Relaxed structures: Pnma Ni3B(011) on Pbcn MgNb2O6(110)

2 cells of Ni3B(011) on 1 of MgNb2O6(110), with [100] along [001]; the film is strained by −2.4% and −2.7% in the plane and +3.4% along its normal. The learned potential PET-MAD placed the film on the substrate, for up to three pairs of terminations. DFT then relaxed up to 6 Å on each side of the interface, with the rest of the substrate held and the rest of the film rigid, and the same atoms of each slab alone.

The interface (32 B, 16 Mg, 32 Nb, 96 Ni and 96 O atoms), relaxed in r2SCAN+rVV10:
272
Lattice="5.0143 0 0 0 15.2552 0 0 0 50.4" pbc="T T F"
O 2.719 7.201 7.44
O 4.798 14.829 7.444
O 2.227 4.465 8.199
O 0.282 12.093 8.195
O 2.836 1.592 8.32
O 4.68 9.217 8.322
Mg 1.293 0.384 8.418
Nb 3.44 5.854 8.386
Mg 1.21 8.012 8.416
Nb 4.08 13.479 8.387
O 0.294 6.285 8.723
O 2.212 13.914 8.723
O 4.566 3.9 9.283
O 2.956 11.528 9.277
Nb 3.636 2.23 9.766
Nb 3.883 9.858 9.767
O 0.297 1.298 9.884
O 2.208 8.926 9.882
Nb 1.12 4.806 9.975
Nb 1.387 12.434 9.974
O 2.741 6.151 10.1
O 4.78 13.774 10.102
O 2.072 3.257 10.637
O 0.435 10.887 10.635
O 2.79 0.79 10.973
O 4.729 8.421 10.977
O 0.438 5.556 11.499
O 2.07 13.183 11.497
Nb 1.197 1.511 11.796
Mg 3.782 6.717 11.769
Nb 1.309 9.139 11.795
Mg 3.74 14.344 11.768
O 4.579 2.722 11.901
O 2.942 10.354 11.899
O 0.429 0.021 12.446
O 2.079 7.651 12.446
O 2.961 5.082 12.79
O 4.561 12.709 12.791
O 2.104 2.35 13.293
O 0.403 9.977 13.293
Nb 3.751 3.592 13.419
Nb 3.771 11.22 13.419
Mg 1.254 6.005 13.465
Mg 1.254 13.633 13.465
O 4.572 7.154 13.611
O 2.949 14.782 13.611
O 0.36 4.271 14.175
O 2.147 11.899 14.175
O 4.611 1.827 14.596
O 2.911 9.454 14.596
Nb 3.751 0.152 15.1
Nb 3.771 7.779 15.1
O 2.147 6.766 15.177
O 0.36 14.394 15.177
O 2.867 3.824 15.288
O 4.654 11.452 15.288
Nb 1.244 2.811 15.365
Nb 1.264 10.439 15.365
O 2.104 1.136 15.869
O 0.403 8.764 15.869
O 4.654 6.319 16.29
O 2.867 13.947 16.29
O 0.442 3.436 16.854
O 2.065 11.064 16.854
Mg 3.761 4.586 17
Nb 1.264 6.998 17.046
Mg 3.761 12.213 17
Nb 1.244 14.626 17.046
O 4.611 0.613 17.172
O 2.911 8.241 17.172
O 2.065 5.516 17.689
O 0.442 13.144 17.689
O 2.949 2.956 18.051
O 4.572 10.584 18.051
O 2.104 0.232 18.568
O 0.403 7.859 18.568
Nb 3.751 1.474 18.694
Mg 1.254 3.887 18.74
Nb 3.771 9.102 18.694
Mg 1.254 11.514 18.74
O 4.572 5.036 18.886
O 2.949 12.664 18.886
O 0.36 2.153 19.45
O 2.147 9.781 19.45
O 2.911 7.336 19.871
O 4.611 14.964 19.871
Nb 3.771 5.661 20.375
Nb 3.751 13.289 20.375
O 2.147 4.648 20.452
O 0.36 12.276 20.452
Nb 1.244 0.693 20.64
O 2.867 1.706 20.563
Nb 1.264 8.321 20.64
O 4.654 9.334 20.563
O 0.403 6.646 21.144
O 2.104 14.273 21.144
O 4.654 4.201 21.565
O 2.867 11.829 21.565
O 0.442 1.318 22.129
O 2.065 8.946 22.129
Mg 3.761 2.467 22.275
Nb 1.264 4.88 22.321
Mg 3.761 10.095 22.275
Nb 1.244 12.508 22.321
O 2.911 6.123 22.447
O 4.611 13.75 22.447
O 2.068 3.401 22.939
O 0.431 11.038 22.951
O 2.931 0.824 23.34
O 4.593 8.471 23.319
O 0.44 5.751 23.866
Nb 3.79 6.981 23.943
O 2.064 13.377 23.87
Mg 1.23 1.776 24.028
Mg 1.257 9.418 24.044
Nb 3.718 14.58 23.959
O 4.586 2.938 24.16
O 2.921 10.59 24.152
O 0.278 0.069 24.827
O 2.22 7.714 24.769
O 2.932 5.27 25.12
O 4.587 12.885 25.15
O 2.143 2.605 25.648
Nb 3.758 3.539 25.667
O 0.286 10.181 25.697
Nb 3.728 11.169 25.673
O 4.698 7.193 25.807
O 2.819 14.781 25.838
Nb 1.317 6.185 25.913
Nb 1.163 13.835 25.97
O 0.44 4.585 26.531
O 2.019 12.21 26.526
O 2.731 9.834 26.834
O 4.678 2.197 26.886
Mg 3.631 8.136 27.155
Mg 3.85 0.443 27.262
O 2.054 6.926 27.428
O 2.917 4.063 27.571
O 0.395 14.4 27.582
O 2.095 1.248 27.747
Nb 1.343 2.951 27.688
O 4.565 11.684 27.653
Nb 1.169 10.629 27.752
O 0.232 8.933 27.989
Ni 1.351 0.255 29.139
Ni 1.371 7.737 29.07
Ni 3.534 4.019 29.317
Ni 3.576 11.613 29.271
Ni 0.388 13.195 29.428
Ni 0.359 5.532 29.594
Ni 4.485 1.821 29.681
Ni 4.524 9.365 29.684
B 1.777 11.896 29.908
B 1.723 4.261 30.036
B 3.076 8.079 30.047
B 3.108 0.481 30.066
Ni 2.086 9.836 30.16
Ni 2.711 13.714 30.185
Ni 2.047 2.232 30.26
Ni 2.674 6.083 30.26
Ni 4.661 14.97 30.922
Ni 4.628 7.336 30.977
Ni 0.294 11.21 31.008
Ni 0.207 3.566 31.052
B 4.27 12.928 31.123
B 4.23 5.297 31.214
B 0.549 1.47 31.332
B 0.573 9.124 31.357
Ni 2.814 11.653 31.616
Ni 2.011 0.186 31.674
Ni 2.782 4.021 31.694
Ni 2.006 7.844 31.676
Ni 3.774 9.463 32.029
Ni 1.027 13.279 32.013
Ni 3.764 1.811 32.069
Ni 1.013 5.655 32.079
Ni 3.551 13.826 32.845
Ni 1.273 2.406 32.945
Ni 3.536 6.211 32.902
Ni 1.284 10.054 32.943
Ni 0.237 0.233 33.309
Ni 4.566 4.06 33.333
Ni 0.24 7.88 33.314
Ni 4.573 11.693 33.316
B 3.088 10.433 33.647
B 1.749 14.222 33.625
B 3.075 2.799 33.656
B 1.741 6.621 33.655
Ni 2.089 12.143 33.947
Ni 2.737 0.674 33.968
Ni 2.083 4.511 33.984
Ni 2.742 8.322 33.964
Ni 4.588 2.062 34.722
Ni 0.231 5.876 34.723
Ni 4.588 9.689 34.722
Ni 0.231 13.504 34.723
B 0.57 3.773 35.043
B 4.25 7.588 35.041
B 0.57 11.401 35.043
B 4.25 15.215 35.041
Ni 2.057 2.515 35.39
Ni 2.764 6.328 35.389
Ni 2.057 10.143 35.39
Ni 2.764 13.955 35.389
Ni 1.03 0.353 35.778
Ni 3.79 4.166 35.779
Ni 1.03 7.98 35.778
Ni 3.79 11.794 35.779
Ni 3.537 0.916 36.644
Ni 1.283 4.729 36.645
Ni 3.537 8.543 36.644
Ni 1.283 12.357 36.645
Ni 0.256 2.568 37.034
Ni 4.564 6.382 37.035
Ni 0.256 10.195 37.034
Ni 4.564 14.01 37.035
B 1.742 1.308 37.381
B 3.077 5.123 37.381
B 1.742 8.936 37.381
B 3.077 12.751 37.381
Ni 2.738 3.021 37.701
Ni 2.081 6.836 37.701
Ni 2.738 10.649 37.701
Ni 2.081 14.463 37.701
Ni 0.231 0.574 38.448
Ni 4.587 4.387 38.448
Ni 0.231 8.202 38.448
Ni 4.587 12.015 38.448
B 4.25 2.276 38.765
B 0.57 6.09 38.765
B 4.25 9.903 38.765
B 0.57 13.717 38.765
Ni 2.754 1.025 39.113
Ni 2.065 4.84 39.114
Ni 2.754 8.653 39.113
Ni 2.065 12.467 39.114
Ni 1.021 2.694 39.5
Ni 3.799 6.508 39.502
Ni 1.021 10.322 39.5
Ni 3.799 14.135 39.502
Ni 3.517 3.219 40.342
Ni 1.302 7.033 40.343
Ni 3.517 10.847 40.342
Ni 1.302 14.661 40.343
Ni 4.576 1.062 40.735
Ni 0.243 4.876 40.736
Ni 4.576 8.69 40.735
Ni 0.243 12.504 40.736
B 1.726 3.627 41.163
B 3.093 7.442 41.165
B 1.726 11.255 41.163
B 3.093 15.069 41.165
Ni 2.011 1.54 41.386
Ni 2.808 5.353 41.387
Ni 2.011 9.168 41.386
Ni 2.808 12.981 41.387
Ni 0.201 2.862 42.265
Ni 4.618 6.674 42.265
Ni 0.201 10.489 42.265
Ni 4.618 14.302 42.265
B 0.555 0.849 42.52
B 4.264 4.663 42.522
B 0.555 8.477 42.52
B 4.264 12.29 42.522
Ni 2.857 3.338 42.78
Ni 1.962 7.153 42.78
Ni 2.857 10.966 42.78
Ni 1.962 14.78 42.78
Ni 3.709 1.119 42.986
Ni 1.11 4.933 42.986
Ni 3.709 8.747 42.986
Ni 1.11 12.56 42.986

The strained slab of Pnma Ni3B(011) alone (32 B and 96 Ni atoms), relaxed in r2SCAN+rVV10:
128
Lattice="5.0143 0 0 0 15.2552 0 0 0 26.88" pbc="T T F"
Ni 1.179 0.182 6.649
Ni 3.606 3.996 6.65
Ni 1.18 7.809 6.649
Ni 3.605 11.623 6.649
Ni 4.454 1.785 6.863
Ni 0.332 5.599 6.863
Ni 4.454 9.413 6.863
Ni 0.331 13.227 6.863
B 3.046 0.453 7.12
B 1.739 4.266 7.12
B 3.046 8.081 7.121
B 1.739 11.894 7.12
Ni 2.097 2.254 7.379
Ni 2.688 6.068 7.38
Ni 2.096 9.882 7.379
Ni 2.689 13.696 7.379
Ni 0.282 3.572 8.253
Ni 4.504 7.385 8.253
Ni 0.281 11.199 8.253
Ni 4.504 15.013 8.253
B 0.569 1.474 8.468
B 4.216 5.288 8.468
B 0.568 9.102 8.468
B 4.216 12.916 8.469
Ni 2.05 0.226 8.908
Ni 2.736 4.04 8.909
Ni 2.049 7.854 8.908
Ni 2.735 11.668 8.908
Ni 3.787 1.879 9.299
Ni 0.999 5.693 9.299
Ni 3.786 9.507 9.299
Ni 0.999 13.321 9.299
Ni 1.272 2.399 10.141
Ni 3.513 6.213 10.141
Ni 1.272 10.027 10.141
Ni 3.514 13.841 10.141
Ni 0.23 0.255 10.536
Ni 4.555 4.07 10.537
Ni 0.23 7.883 10.536
Ni 4.555 11.697 10.536
B 3.06 2.819 10.889
B 1.725 6.632 10.889
B 3.06 10.446 10.889
B 1.725 14.26 10.889
Ni 2.727 0.705 11.197
Ni 2.057 4.519 11.197
Ni 2.727 8.332 11.197
Ni 2.057 12.146 11.197
Ni 4.571 2.073 11.95
Ni 0.214 5.888 11.952
Ni 4.571 9.701 11.95
Ni 0.214 13.515 11.952
B 0.553 3.785 12.271
B 4.233 7.599 12.27
B 0.553 11.412 12.271
B 4.233 15.227 12.27
Ni 2.04 2.527 12.618
Ni 2.746 6.34 12.618
Ni 2.04 10.154 12.618
Ni 2.746 13.967 12.618
Ni 1.013 0.364 13.007
Ni 3.772 4.178 13.007
Ni 1.013 7.992 13.007
Ni 3.772 11.806 13.007
Ni 3.519 0.928 13.872
Ni 1.265 4.741 13.874
Ni 3.519 8.555 13.872
Ni 1.265 12.369 13.874
Ni 0.238 2.58 14.263
Ni 4.546 6.394 14.264
Ni 0.238 10.207 14.263
Ni 4.546 14.022 14.264
B 1.724 1.32 14.61
B 3.06 5.135 14.61
B 1.724 8.948 14.61
B 3.06 12.763 14.61
Ni 2.721 3.033 14.93
Ni 2.063 6.848 14.929
Ni 2.721 10.661 14.93
Ni 2.063 14.475 14.929
Ni 0.214 0.586 15.677
Ni 4.57 4.399 15.677
Ni 0.214 8.213 15.677
Ni 4.57 12.027 15.677
B 4.232 2.288 15.993
B 0.552 6.101 15.993
B 4.232 9.915 15.993
B 0.552 13.729 15.993
Ni 2.737 1.037 16.341
Ni 2.048 4.852 16.343
Ni 2.737 8.665 16.341
Ni 2.048 12.479 16.343
Ni 1.004 2.706 16.728
Ni 3.782 6.52 16.73
Ni 1.004 10.333 16.728
Ni 3.782 14.147 16.73
Ni 3.5 3.231 17.571
Ni 1.285 7.045 17.572
Ni 3.5 10.858 17.571
Ni 1.285 14.672 17.572
Ni 4.559 1.074 17.963
Ni 0.226 4.888 17.965
Ni 4.559 8.701 17.963
Ni 0.226 12.516 17.965
B 1.708 3.639 18.392
B 3.076 7.454 18.393
B 1.708 11.267 18.392
B 3.076 15.081 18.393
Ni 1.994 1.552 18.615
Ni 2.79 5.365 18.616
Ni 1.994 9.18 18.615
Ni 2.79 12.993 18.616
Ni 0.183 2.874 19.494
Ni 4.601 6.686 19.494
Ni 0.183 10.501 19.494
Ni 4.601 14.314 19.494
B 0.537 0.861 19.749
B 0.537 8.489 19.749
B 4.246 4.675 19.75
B 4.246 12.302 19.75
Ni 2.84 3.35 20.009
Ni 1.945 7.165 20.009
Ni 2.84 10.978 20.009
Ni 1.945 14.792 20.009
Ni 3.692 1.131 20.215
Ni 1.092 4.944 20.215
Ni 3.692 8.759 20.215
Ni 1.092 12.572 20.215

The interface (32 B, 16 Mg, 32 Nb, 96 Ni and 96 O atoms), relaxed in r2SCAN+rVV10:
272
Lattice="5.0143 0 0 0 15.2552 0 0 0 50.4" pbc="T T F"
O 2.719 7.201 6.996
O 4.798 14.829 7.001
O 2.227 4.465 7.756
O 0.282 12.093 7.752
O 2.836 1.592 7.877
Nb 3.44 5.854 7.942
O 4.68 9.217 7.878
Nb 4.08 13.479 7.943
Mg 1.293 0.384 7.975
Mg 1.21 8.012 7.972
O 0.294 6.285 8.279
O 2.212 13.914 8.279
O 4.566 3.9 8.839
O 2.956 11.528 8.833
Nb 3.636 2.23 9.322
Nb 3.883 9.858 9.323
O 0.297 1.298 9.44
O 2.208 8.926 9.439
Nb 1.12 4.806 9.532
Nb 1.387 12.434 9.531
O 2.741 6.151 9.657
O 4.78 13.774 9.658
O 2.072 3.257 10.193
O 0.435 10.887 10.191
O 2.79 0.79 10.53
O 4.729 8.421 10.533
O 0.438 5.556 11.055
O 2.07 13.183 11.054
Mg 3.782 6.717 11.325
Mg 3.74 14.344 11.324
Nb 1.197 1.511 11.352
Nb 1.309 9.139 11.352
O 4.579 2.722 11.457
O 2.942 10.354 11.455
O 0.429 0.021 12.002
O 2.079 7.651 12.002
O 2.961 5.082 12.346
O 4.561 12.709 12.347
O 2.104 2.35 12.85
O 0.403 9.977 12.85
Nb 3.751 3.592 12.976
Mg 1.254 6.005 13.022
Nb 3.771 11.22 12.976
Mg 1.254 13.633 13.022
O 4.572 7.154 13.167
O 2.949 14.782 13.167
O 0.36 4.271 13.732
O 2.147 11.899 13.732
O 4.611 1.827 14.153
O 2.911 9.454 14.153
Nb 3.751 0.152 14.657
O 2.147 6.766 14.733
Nb 3.771 7.779 14.657
O 0.36 14.394 14.733
O 2.867 3.824 14.844
O 4.654 11.452 14.844
Nb 1.244 2.811 14.921
Nb 1.264 10.439 14.921
O 2.104 1.136 15.425
O 0.403 8.764 15.425
O 4.654 6.319 15.846
O 2.867 13.947 15.846
O 0.442 3.436 16.411
O 2.065 11.064 16.411
Mg 3.761 4.586 16.556
Nb 1.264 6.998 16.602
Mg 3.761 12.213 16.556
Nb 1.244 14.626 16.602
O 4.611 0.613 16.728
O 2.911 8.241 16.728
O 2.065 5.516 17.246
O 0.442 13.144 17.246
O 2.949 2.956 17.607
O 4.572 10.584 17.607
O 2.104 0.232 18.125
O 0.403 7.859 18.125
Nb 3.751 1.474 18.251
Mg 1.254 3.887 18.297
Nb 3.771 9.102 18.251
Mg 1.254 11.514 18.297
O 4.572 5.036 18.442
O 2.949 12.664 18.442
O 0.36 2.153 19.007
O 2.147 9.781 19.007
O 2.911 7.336 19.428
O 4.611 14.964 19.428
Nb 3.771 5.661 19.932
Nb 3.751 13.289 19.932
O 2.147 4.648 20.008
O 0.36 12.276 20.008
O 2.867 1.706 20.119
O 4.654 9.334 20.119
Nb 1.244 0.693 20.196
Nb 1.264 8.321 20.196
O 0.403 6.646 20.7
O 2.104 14.273 20.7
O 4.654 4.201 21.121
O 2.867 11.829 21.121
O 0.442 1.318 21.686
O 2.065 8.946 21.686
Mg 3.761 2.467 21.831
Mg 3.761 10.095 21.831
Nb 1.264 4.88 21.878
Nb 1.244 12.508 21.878
O 2.911 6.123 22.003
O 4.611 13.75 22.003
O 2.07 3.41 22.532
O 0.426 11.044 22.521
O 4.601 8.493 22.849
O 2.915 0.837 22.863
O 0.457 5.757 23.412
O 2.032 13.365 23.441
Nb 3.793 7.01 23.476
Nb 3.679 14.584 23.486
Mg 1.266 1.792 23.647
Mg 1.247 9.437 23.605
O 4.612 2.95 23.762
O 2.911 10.585 23.782
O 2.217 7.723 24.233
O 0.206 0.101 24.355
O 2.966 5.237 24.665
O 4.537 12.884 24.72
Nb 3.837 3.593 25.274
O 4.725 7.241 25.314
O 0.289 10.169 25.31
Nb 3.732 11.169 25.299
O 2.702 14.882 25.327
O 2.309 2.488 25.373
Nb 1.313 6.193 25.393
Nb 1.094 13.874 25.533
O 0.5 4.602 26.086
O 2.046 12.293 26.247
O 4.833 2.244 26.484
O 2.761 9.869 26.517
Mg 3.75 0.656 26.587
O 2.279 6.957 26.748
Mg 3.806 8.223 26.722
O 0.109 14.516 26.953
O 2.982 4.064 27.299
O 4.558 11.629 27.261
Nb 1.389 2.881 27.43
Nb 1.133 10.566 27.419
O 0.404 8.871 27.658
O 2.33 1.335 27.806
Ni 2.362 13.201 28.008
Ni 2.463 5.754 28.175
Ni 4.792 13.87 28.737
Ni 3.73 3.888 29.134
Ni 4.716 6.157 29.1
Ni 3.852 11.52 29.066
Ni 2.893 0.182 29.202
Ni 2.933 7.802 29.336
Ni 0.517 8.408 29.522
B 1.55 14.071 29.546
B 0.155 2.666 29.654
Ni 1.224 4.293 29.718
B 1.503 6.525 29.655
Ni 1.317 11.922 29.744
Ni 0.551 0.673 29.753
B 0.175 10.392 29.871
Ni 3.124 13.368 30.512
Ni 3.72 1.908 30.67
Ni 3.006 5.703 30.667
Ni 3.702 9.539 30.673
B 4.136 7.448 30.834
B 4.086 15.113 30.813
B 2.731 3.651 30.922
B 2.792 11.302 30.868
Ni 0.531 13.827 31.201
Ni 1.295 2.35 31.253
Ni 0.556 6.188 31.335
Ni 1.352 9.965 31.286
Ni 4.556 4.007 31.585
Ni 4.584 11.646 31.588
Ni 2.282 0.168 31.655
Ni 2.295 7.812 31.697
Ni 4.789 0.732 32.515
Ni 4.8 8.375 32.507
Ni 2.049 12.217 32.484
Ni 2.038 4.557 32.56
Ni 3.065 2.416 32.929
Ni 3.763 6.222 32.93
Ni 3.076 10.062 32.946
Ni 3.772 13.835 32.895
B 1.576 1.141 33.242
B 0.234 4.95 33.243
B 0.247 12.576 33.242
B 1.578 8.789 33.264
Ni 0.568 2.851 33.558
Ni 1.23 6.672 33.604
Ni 0.578 10.496 33.567
Ni 1.231 14.29 33.565
Ni 3.089 0.413 34.328
Ni 3.747 4.228 34.33
Ni 3.089 8.041 34.328
Ni 3.747 11.855 34.33
B 4.086 2.125 34.649
B 2.751 5.939 34.648
B 4.086 9.752 34.649
B 2.751 13.567 34.648
Ni 0.558 0.867 34.996
Ni 1.265 4.679 34.995
Ni 0.558 8.494 34.996
Ni 1.265 12.307 34.995
Ni 2.291 2.518 35.385
Ni 4.546 6.332 35.384
Ni 2.291 10.146 35.385
Ni 4.546 13.959 35.384
Ni 2.038 6.895 36.25
Ni 2.038 14.523 36.25
Ni 4.798 3.081 36.251
Ni 4.798 10.709 36.251
Ni 3.771 0.919 36.64
Ni 3.065 4.734 36.641
Ni 3.771 8.547 36.64
Ni 3.065 12.362 36.641
B 1.579 3.475 36.987
B 0.243 7.287 36.988
B 1.579 11.103 36.987
B 0.243 14.915 36.988
Ni 1.24 1.373 37.307
Ni 0.582 5.187 37.307
Ni 1.24 9 37.307
Ni 0.582 12.815 37.307
Ni 3.097 2.74 38.054
Ni 3.744 6.554 38.054
Ni 3.097 10.367 38.054
Ni 3.744 14.182 38.054
B 2.754 0.635 38.377
B 4.09 4.454 38.387
B 2.754 8.263 38.377
B 4.09 12.081 38.387
Ni 0.56 3.192 38.73
Ni 1.264 7 38.701
Ni 0.56 10.819 38.73
Ni 1.264 14.627 38.701
Ni 4.545 1.03 39.11
Ni 2.293 4.846 39.089
Ni 4.545 8.658 39.11
Ni 2.293 12.473 39.089
Ni 2.041 1.596 39.961
Ni 4.788 5.423 39.986
Ni 2.041 9.223 39.961
Ni 4.788 13.051 39.986
Ni 3.76 3.258 40.36
Ni 3.03 7.049 40.368
Ni 3.76 10.885 40.36
Ni 3.03 14.677 40.368
B 0.225 1.982 40.74
B 1.593 5.764 40.712
B 0.225 9.61 40.74
B 1.593 13.392 40.712
Ni 1.297 3.715 41.004
Ni 0.637 7.517 40.994
Ni 1.297 11.342 41.004
Ni 0.637 15.145 40.994
Ni 3.763 1.155 41.81
Ni 3.763 8.782 41.81
Ni 3.092 5.147 41.925
Ni 3.092 12.775 41.925
B 4.147 6.785 41.954
B 4.147 14.413 41.954
B 2.782 2.902 42.079
B 2.782 10.53 42.079
Ni 1.29 1.663 42.386
Ni 0.536 5.524 42.401
Ni 1.29 9.29 42.386
Ni 0.536 13.152 42.401
Ni 4.588 3.321 42.659
Ni 4.588 10.949 42.659
Ni 1.827 3.78 43.464
Ni 1.827 11.407 43.464

The strained slab of Pnma Ni3B(011) alone (32 B and 96 Ni atoms), relaxed in r2SCAN+rVV10:
128
Lattice="5.0143 0 0 0 15.2552 0 0 0 28.8" pbc="T T F"
Ni 2.478 5.648 6.738
Ni 2.478 13.276 6.738
Ni 4.724 6.121 7.567
Ni 4.723 13.748 7.568
Ni 3.012 0.144 7.82
Ni 3.768 3.917 7.811
Ni 3.013 7.772 7.82
Ni 3.767 11.545 7.811
B 1.525 6.521 8.126
B 1.524 14.148 8.126
B 0.164 2.655 8.247
B 0.163 10.282 8.247
Ni 1.231 4.283 8.289
Ni 1.23 11.91 8.289
Ni 0.553 0.643 8.405
Ni 0.552 8.271 8.405
Ni 3.681 1.911 9.21
Ni 3.019 5.723 9.211
Ni 3.681 9.539 9.211
Ni 3.019 13.35 9.212
B 2.727 3.667 9.504
B 4.087 7.438 9.457
B 2.727 11.294 9.504
B 4.086 15.066 9.456
Ni 1.286 2.372 9.828
Ni 1.285 9.999 9.828
Ni 0.552 6.166 9.855
Ni 0.552 13.794 9.856
Ni 2.27 0.202 10.25
Ni 4.548 4.007 10.226
Ni 2.27 7.83 10.249
Ni 4.548 11.635 10.227
Ni 4.785 0.761 11.097
Ni 2.029 4.579 11.132
Ni 4.784 8.389 11.098
Ni 2.029 12.207 11.133
Ni 3.052 2.422 11.507
Ni 3.761 6.234 11.498
Ni 3.051 10.05 11.507
Ni 3.761 13.862 11.498
B 1.565 1.158 11.847
B 0.228 4.969 11.84
B 1.565 8.785 11.847
B 0.228 12.597 11.841
Ni 0.565 2.864 12.15
Ni 0.565 10.492 12.15
Ni 1.222 6.683 12.162
Ni 1.222 14.311 12.162
Ni 3.075 0.422 12.912
Ni 3.733 4.236 12.913
Ni 3.075 8.05 12.912
Ni 3.733 11.864 12.913
B 4.072 2.134 13.233
B 2.738 5.948 13.232
B 4.072 9.761 13.233
B 2.738 13.576 13.232
Ni 0.545 0.875 13.58
Ni 1.251 4.688 13.579
Ni 0.545 8.503 13.58
Ni 1.251 12.316 13.579
Ni 2.277 2.527 13.969
Ni 4.532 6.341 13.968
Ni 2.277 10.155 13.969
Ni 4.532 13.968 13.968
Ni 4.785 3.09 14.835
Ni 2.024 6.904 14.834
Ni 4.785 10.717 14.835
Ni 2.024 14.532 14.834
Ni 3.757 0.928 15.224
Ni 3.051 4.743 15.225
Ni 3.757 8.556 15.224
Ni 3.051 12.37 15.225
B 1.565 3.484 15.571
B 0.229 7.296 15.572
B 1.565 11.112 15.571
B 0.229 14.924 15.572
Ni 1.226 1.382 15.891
Ni 0.568 5.196 15.891
Ni 1.226 9.009 15.891
Ni 0.568 12.824 15.891
Ni 3.083 2.748 16.638
Ni 3.731 6.563 16.638
Ni 3.083 10.376 16.638
Ni 3.731 14.191 16.638
B 2.741 0.644 16.96
B 4.077 4.463 16.971
B 2.741 8.272 16.96
B 4.077 12.09 16.971
Ni 0.546 3.201 17.314
Ni 1.25 7.009 17.285
Ni 0.546 10.828 17.314
Ni 1.25 14.636 17.285
Ni 4.531 1.039 17.694
Ni 2.279 4.855 17.673
Ni 4.531 8.667 17.694
Ni 2.279 12.482 17.673
Ni 2.027 1.605 18.545
Ni 2.027 9.232 18.545
Ni 4.774 5.432 18.57
Ni 4.774 13.059 18.57
Ni 3.747 3.267 18.944
Ni 3.747 10.894 18.944
Ni 3.017 7.058 18.952
Ni 3.017 14.686 18.952
B 0.212 1.991 19.324
B 1.579 5.773 19.296
B 0.212 9.619 19.324
B 1.579 13.401 19.296
Ni 1.284 3.723 19.588
Ni 0.623 7.526 19.578
Ni 1.284 11.351 19.588
Ni 0.623 15.154 19.578
Ni 3.749 1.164 20.394
Ni 3.749 8.791 20.394
Ni 3.078 5.156 20.509
B 4.133 6.794 20.538
Ni 3.078 12.784 20.509
B 4.133 14.422 20.538
B 2.768 2.911 20.663
B 2.768 10.539 20.663
Ni 1.276 1.672 20.969
Ni 0.522 5.533 20.985
Ni 1.276 9.299 20.969
Ni 0.522 13.16 20.985
Ni 4.574 3.33 21.243
Ni 4.574 10.957 21.243
Ni 1.814 3.789 22.048
Ni 1.814 11.416 22.048
